Relaxed structures: I4/mmm Gd2BiO2(101) on P63/mmc C(0001)

4 cells of Gd2BiO2(101) on 21 of C(0001), with [11-1] along [1-210]; the film is strained by +2.1% and −1.6% in the plane and +0.6% along its normal. The learned potential PET-MAD placed the film on the substrate, for up to three pairs of terminations. DFT then relaxed up to 6 Å on each side of the interface, with the rest of the substrate held and the rest of the film rigid, and the same atoms of each slab alone.

The strained slab of I4/mmm Gd2BiO2(101) alone (16 Bi, 32 Gd and 32 O atoms), relaxed in r2SCAN+rVV10:
80
Lattice="-3.684 -6.3809 0 11.052 -10.6348 0 0 0 26.88" pbc="T T F"
O 8.917 -13.237 6.799
O 5.234 -12.177 6.799
O 1.55 -11.116 6.795
O 1.548 -3.667 6.795
Gd 7.354 -11.745 7.289
Gd 3.67 -10.689 7.282
Gd -0.015 -9.627 7.277
Gd -0.015 -2.176 7.283
Gd 8.476 -14.809 8.435
Gd 4.791 -13.752 8.436
Gd 4.79 -6.306 8.434
Gd 1.107 -5.238 8.434
O 3.25 -4.727 8.749
O 6.934 -13.23 8.754
O 3.249 -12.172 8.751
O -0.433 -3.66 8.752
Bi 9.666 -10.469 9.215
Bi 5.936 -9.394 9.218
Bi 2.262 -8.337 9.222
Bi -1.393 -7.28 9.22
O 8.62 -14.328 10.583
O 4.935 -13.267 10.582
O 4.934 -5.821 10.581
O 1.252 -4.756 10.582
Gd 7.079 -12.751 10.999
Gd 3.394 -11.688 10.997
Gd 3.395 -4.243 10.997
Gd -0.288 -3.179 10.999
Gd 8.14 -8.55 12.077
Gd 4.456 -7.486 12.077
Gd 0.772 -6.423 12.077
Gd -2.912 -5.359 12.077
O 6.6 -14.442 12.418
O 6.6 -6.997 12.418
O 2.916 -5.934 12.418
O -0.768 -4.87 12.418
Bi 9.29 -11.797 13.344
Bi 5.606 -10.733 13.344
Bi 1.922 -9.67 13.344
Bi 1.922 -2.225 13.344
O 8.3 -8.084 14.274
O 4.615 -7.02 14.274
O 0.931 -5.957 14.274
O -2.752 -4.893 14.274
Gd 6.759 -13.978 14.616
Gd 6.759 -6.534 14.616
Gd 3.075 -5.47 14.616
Gd -0.609 -4.407 14.616
Gd 7.848 -9.675 15.763
Gd 4.164 -8.611 15.763
Gd 0.48 -7.548 15.763
Gd -3.204 -6.484 15.763
O 6.302 -15.559 16.113
O 6.302 -8.115 16.113
O 2.618 -7.051 16.113
O -1.066 -5.988 16.113
Bi 9.014 -12.869 17.043
Bi 5.33 -11.806 17.043
Bi 1.646 -10.742 17.043
Bi 1.646 -3.298 17.043
O 7.977 -9.24 17.947
O 4.293 -8.177 17.947
O 0.609 -7.113 17.947
O -3.075 -6.05 17.947
Gd 6.427 -15.123 18.313
Gd 6.427 -7.678 18.313
Gd 2.743 -6.615 18.313
Gd -0.941 -5.551 18.313
Gd 7.596 -10.585 19.595
Gd 3.912 -9.522 19.595
Gd 0.228 -8.458 19.595
Gd 0.228 -1.014 19.595
O 9.707 -10.184 19.909
O 6.023 -9.12 19.909
O 2.339 -8.057 19.909
O -1.345 -6.993 19.909
Bi 8.775 -13.689 20.055
Bi 5.091 -12.626 20.055
Bi 5.091 -5.181 20.055
Bi 1.407 -4.118 20.055

The strained slab of I4/mmm Gd2BiO2(101) alone (16 Bi, 32 Gd and 32 O atoms), relaxed in r2SCAN+rVV10:
80
Lattice="-3.684 -6.3809 0 11.052 -10.6348 0 0 0 26.88" pbc="T T F"
Bi 9.694 -12.885 6.767
Bi 6.013 -11.822 6.764
Bi 2.324 -10.759 6.77
Bi 2.321 -3.312 6.765
O 8.748 -8.991 6.892
O 5.064 -7.929 6.891
O 1.38 -6.865 6.892
O -2.305 -5.801 6.892
Gd 7.184 -14.939 7.188
Gd 7.184 -7.495 7.187
Gd 3.5 -6.432 7.187
Gd -0.185 -5.369 7.187
Gd 8.35 -10.422 8.544
Gd 4.664 -9.359 8.544
Gd 0.981 -8.296 8.544
Gd -2.704 -7.231 8.545
O 6.816 -16.255 8.903
O 6.815 -8.811 8.902
O 3.132 -7.748 8.902
O -0.553 -6.685 8.903
Bi 5.786 -12.606 9.756
Bi 2.102 -11.545 9.771
Bi 2.104 -4.099 9.757
Bi -1.58 -3.036 9.769
O 8.496 -9.913 10.772
O 4.812 -8.85 10.772
O 1.128 -7.786 10.772
O -2.556 -6.722 10.773
Gd 6.96 -15.761 11.067
Gd 6.959 -8.317 11.066
Gd 3.276 -7.255 11.066
Gd -0.409 -6.191 11.066
Gd 8.04 -11.493 12.284
Gd 4.356 -10.429 12.284
Gd 0.672 -9.366 12.284
Gd 0.672 -1.921 12.284
O 10.184 -11.004 12.625
O 6.5 -9.94 12.625
O 2.816 -8.877 12.625
O -0.868 -7.813 12.625
Bi 5.506 -13.676 13.551
Bi 5.506 -6.232 13.551
Bi 1.822 -5.168 13.551
Bi -1.861 -4.105 13.551
O 8.2 -11.027 14.482
O 4.516 -9.963 14.482
O 0.832 -8.9 14.482
O 0.832 -1.455 14.482
Gd 10.343 -10.54 14.823
Gd 6.659 -9.476 14.823
Gd 2.975 -8.413 14.823
Gd -0.709 -7.349 14.823
Gd 7.73 -12.682 15.876
Gd 4.046 -11.619 15.876
Gd 4.046 -4.175 15.876
Gd 0.362 -3.111 15.876
O 9.863 -12.198 16.303
O 6.179 -11.135 16.303
O 2.495 -10.071 16.303
O 2.495 -2.627 16.303
Bi 8.838 -8.604 17.587
Bi 5.154 -7.541 17.587
Bi 1.47 -6.477 17.587
Bi -2.214 -5.414 17.587
O 7.861 -12.233 18.13
O 4.177 -11.17 18.13
O 0.493 -10.106 18.13
O 0.493 -2.662 18.13
Gd 9.992 -11.762 18.431
Gd 6.308 -10.699 18.431
Gd 2.624 -9.635 18.431
Gd -1.06 -8.572 18.431
Gd 7.446 -13.691 19.591
Gd 3.761 -12.628 19.591
Gd 3.761 -5.183 19.591
Gd 0.078 -4.12 19.591
O 5.867 -12.252 20.051
O 2.183 -11.188 20.051
O 2.183 -3.744 20.051
O -1.501 -2.68 20.051

The strained slab of I4/mmm Gd2BiO2(101) alone (16 Bi, 32 Gd and 32 O atoms), relaxed in r2SCAN+rVV10:
80
Lattice="-3.684 -6.3809 0 11.052 -10.6348 0 0 0 26.88" pbc="T T F"
O 3.501 -12.022 6.744
O 3.489 -4.55 6.746
Gd 8.717 -14.657 6.818
Gd 5.035 -13.574 6.8
O 7.169 -13.12 6.75
Gd 5.048 -6.071 6.777
Gd 1.359 -5.035 6.798
O -0.206 -3.523 6.752
Bi 2.659 -7.974 8.047
Bi 9.874 -10.067 8.116
Bi 6.164 -8.987 8.06
Bi -1.037 -6.911 8.1
O 8.969 -13.771 8.737
O 5.281 -12.714 8.733
O 5.287 -5.245 8.728
O 1.607 -4.181 8.733
Gd 7.43 -12.182 8.861
Gd 3.753 -11.117 8.866
Gd 3.755 -3.645 8.866
Gd 0.065 -2.585 8.863
Gd 4.861 -14.185 10.396
Gd 4.864 -6.725 10.389
Gd 1.185 -5.662 10.39
Gd -2.501 -4.613 10.396
O 7.033 -13.575 10.627
O 3.348 -12.509 10.629
O 3.353 -5.054 10.625
O -0.33 -3.993 10.624
Bi 9.717 -10.993 11.852
Bi 6.031 -9.933 11.879
Bi 2.302 -8.85 11.878
Bi -1.384 -7.782 11.852
O 8.734 -14.595 12.506
O 5.05 -13.531 12.506
O 5.05 -6.087 12.506
O 1.366 -5.024 12.506
Gd 7.194 -13.045 12.847
Gd 3.51 -11.981 12.847
Gd 3.51 -4.537 12.847
Gd -0.174 -3.473 12.847
Gd 8.294 -8.671 14.062
Gd 4.61 -7.607 14.062
Gd 0.926 -6.544 14.062
Gd -2.758 -5.48 14.062
O 6.753 -14.563 14.403
O 6.753 -7.119 14.403
O 3.07 -6.055 14.403
O -0.614 -4.992 14.403
Bi 9.444 -11.918 15.329
Bi 5.76 -10.854 15.329
Bi 2.076 -9.791 15.329
Bi 2.076 -2.346 15.329
O 8.438 -8.193 16.257
O 4.754 -7.129 16.257
O 1.07 -6.066 16.257
O -2.614 -5.002 16.257
Gd 6.909 -14 16.503
Gd 3.225 -12.936 16.503
Gd 3.225 -5.492 16.503
Gd -0.459 -4.428 16.503
Gd 8.032 -9.613 17.942
Gd 4.348 -8.55 17.942
Gd 0.664 -7.486 17.942
Gd -3.02 -6.423 17.942
O 6.487 -15.496 18.117
O 6.487 -8.052 18.117
O 2.803 -6.988 18.117
O -0.881 -5.925 18.117
Bi 9.209 -12.754 18.801
Bi 5.525 -11.69 18.801
Bi 1.841 -10.627 18.801
Bi 1.841 -3.182 18.801
Gd 6.718 -14.691 20.04
Gd 6.718 -7.246 20.04
Gd 3.034 -6.183 20.04
Gd -0.65 -5.119 20.04
O 8.287 -8.718 20.091
O 4.603 -7.655 20.091
O 0.919 -6.591 20.091
O -2.765 -5.528 20.091
